Relaxed structures from a DFT study of one Ru atom on free-standing pristine monolayer h-BN, at 4% biaxial tension

They can include metastable forms and reference structures, such as a clean host or a free molecule. Learned potentials proposed many of the starting structures, and made any amorphous part.

A slab (B36N36Ru), relaxed in r2SCAN+rVV10:
73
Lattice="15.5963 0 0 -7.7981 13.5068 0 0 0 14" pbc="T T F"
N 1.315 0.78 6.109
N 14.279 0.781 6.107
N 7.797 12.008 6.109
N 3.905 0.771 6.175
N 6.5 0.771 6.178
N 9.094 0.771 6.177
N 11.688 0.771 6.173
B -0.001 1.541 6.199
B 2.616 1.531 6.162
B 5.202 1.522 6.176
B 7.797 1.522 6.177
B 10.392 1.522 6.175
B 12.978 1.532 6.16
N -0.001 3.048 6.185
N 2.602 3.029 6.174
N 5.199 3.023 6.177
N 7.797 3.022 6.177
N 10.394 3.023 6.176
N 12.992 3.029 6.173
B -1.299 3.783 6.178
B 1.297 3.783 6.179
B 3.901 3.776 6.176
B 6.498 3.773 6.177
B 9.096 3.773 6.176
B 11.693 3.776 6.175
N -1.302 5.281 6.178
N 1.3 5.281 6.179
N 3.899 5.275 6.178
N 6.497 5.273 6.178
N 9.096 5.273 6.177
N 11.695 5.275 6.178
B -2.601 6.027 6.177
B -0.001 6.028 6.178
B 2.599 6.027 6.178
B 5.198 6.023 6.178
B 7.797 6.023 6.177
B 10.396 6.024 6.178
N -2.6 7.525 6.178
N -0.001 7.527 6.179
N 2.597 7.525 6.178
N 5.196 7.522 6.178
N 7.797 7.522 6.177
N 10.398 7.522 6.178
B -3.898 8.273 6.178
B -1.3 8.275 6.178
B 1.298 8.275 6.178
B 3.896 8.273 6.178
B 6.495 8.271 6.177
B 9.099 8.271 6.177
N -3.894 9.77 6.179
N -1.299 9.774 6.179
N 1.296 9.774 6.179
N 3.892 9.77 6.179
N 6.494 9.769 6.175
N 9.1 9.769 6.175
B -5.19 10.522 6.18
B -2.597 10.524 6.179
B -0.001 10.525 6.178
B 2.594 10.524 6.178
B 5.188 10.522 6.179
B 7.797 10.506 6.162
N -5.178 12.014 6.188
N -2.593 12.024 6.179
N -0.001 12.026 6.178
N 2.591 12.024 6.178
N 5.175 12.014 6.186
B -6.483 12.767 6.201
B -3.892 12.771 6.18
B -1.298 12.776 6.177
B 1.296 12.776 6.177
B 3.89 12.77 6.178
B 6.48 12.767 6.2
Ru -0.006 0.024 7.893

A slab (B36N36Ru), relaxed in r2SCAN+rVV10:
73
Lattice="15.5963 0 0 -7.7981 13.5068 0 0 0 14" pbc="T T F"
N 1.29 0.716 6.107
N -0.027 2.996 6.108
N 2.606 2.996 6.108
N 3.911 0.722 6.186
N 6.495 0.732 6.179
N 9.088 0.734 6.178
N 11.68 0.733 6.179
N 14.264 0.722 6.186
B -0.027 1.476 6.2
B 2.606 1.476 6.2
B 5.197 1.479 6.179
B 7.791 1.484 6.178
B 10.384 1.484 6.178
B 12.979 1.479 6.179
N 5.196 2.986 6.174
N 7.79 2.986 6.178
N 10.385 2.986 6.178
N 12.979 2.986 6.174
B -1.328 3.747 6.161
B 3.906 3.747 6.161
B 6.493 3.737 6.176
B 9.088 3.737 6.178
B 11.682 3.737 6.176
B 1.289 3.757 6.198
N -1.314 5.244 6.174
N 3.893 5.244 6.174
N 6.49 5.238 6.177
N 9.088 5.238 6.178
N 11.685 5.239 6.177
N 1.289 5.263 6.185
B -2.612 5.991 6.176
B -0.009 5.998 6.178
B 2.588 5.998 6.178
B 5.191 5.991 6.176
B 7.789 5.988 6.177
B 10.386 5.988 6.177
N -2.611 7.491 6.178
N -0.012 7.496 6.178
N 2.59 7.496 6.178
N 5.19 7.491 6.178
N 7.788 7.488 6.178
N 10.387 7.488 6.178
B -3.91 8.239 6.178
B -1.311 8.242 6.178
B 1.29 8.243 6.178
B 3.889 8.242 6.178
B 6.488 8.239 6.178
B 9.088 8.238 6.177
N -3.908 9.738 6.178
N -1.309 9.74 6.178
N 1.289 9.742 6.179
N 3.888 9.74 6.178
N 6.487 9.738 6.178
N 9.088 9.737 6.177
B -5.207 10.486 6.176
B -2.607 10.488 6.178
B -0.009 10.49 6.178
B 2.588 10.49 6.178
B 5.186 10.488 6.178
B 7.786 10.486 6.176
N -5.206 11.984 6.174
N -2.604 11.986 6.179
N -0.008 11.989 6.179
N 2.587 11.989 6.179
N 5.183 11.986 6.179
N 7.785 11.984 6.174
B -6.509 12.72 6.162
B -3.9 12.737 6.179
B -1.306 12.739 6.179
B 1.289 12.74 6.179
B 3.885 12.739 6.179
B 6.479 12.737 6.179
Ru 1.29 2.237 7.893

A slab (B36N36Ru), relaxed in r2SCAN+rVV10:
73
Lattice="15.5963 0 0 -7.7981 13.5068 0 0 0 14" pbc="T T F"
Ru -7.609 13.361 6.239
N 8.169 11.389 6.37
B -6.227 12.067 6.556
B 7.886 10.262 7.183
N -5.026 11.79 7.23
N 1.144 1.029 7.442
B -3.87 12.703 7.449
B 6.343 13.019 7.368
N 3.832 0.723 7.497
B 2.529 1.547 7.523
N 6.521 9.715 7.479
B -5.101 10.335 7.512
B 5.25 10.535 7.516
N 5.206 12.076 7.534
N 6.458 0.748 7.617
B 5.14 1.487 7.583
B 7.753 1.507 7.647
N 5.152 2.994 7.625
N 2.562 3.052 7.646
B 3.868 3.774 7.646
N 5.197 7.504 7.642
B 6.501 8.228 7.609
B 3.92 8.285 7.63
N 9.179 9.599 7.556
N 3.936 9.796 7.598
B 2.628 10.54 7.631
N -2.572 11.987 7.607
N 2.603 12.041 7.642
B -1.297 12.757 7.632
B 3.882 12.808 7.631
N 9.06 0.769 7.66
N 11.643 0.809 7.677
N 14.174 0.951 7.698
B 10.344 1.534 7.681
B 12.887 1.636 7.717
B -0.103 1.724 7.685
N 7.754 3 7.659
N 10.352 3.026 7.7
N 12.931 3.103 7.746
B 6.456 3.743 7.65
B 1.273 3.838 7.703
B 9.054 3.755 7.687
B 11.642 3.803 7.726
N 6.469 5.239 7.662
N 9.072 5.24 7.698
N -1.318 5.328 7.737
N 1.296 5.32 7.701
N 3.883 5.274 7.662
N 11.678 5.274 7.73
B -2.611 6.031 7.732
B 2.603 6.048 7.673
B 5.185 6.006 7.658
B 7.775 5.979 7.676
B 10.384 5.982 7.722
B -0.001 6.059 7.714
N 10.424 7.447 7.73
N -2.573 7.502 7.727
N 0.02 7.543 7.697
N 2.616 7.545 7.659
N 7.795 7.46 7.658
B -3.865 8.198 7.726
B 9.13 8.158 7.674
B -1.277 8.268 7.703
B 1.322 8.291 7.67
N -3.825 9.669 7.688
N -1.264 9.76 7.68
N 1.329 9.787 7.656
B -2.56 10.479 7.655
B 0.026 10.523 7.663
N 0.008 12.02 7.654
B 1.293 12.78 7.654
N -0.066 3.171 7.761
B -1.357 3.865 7.757
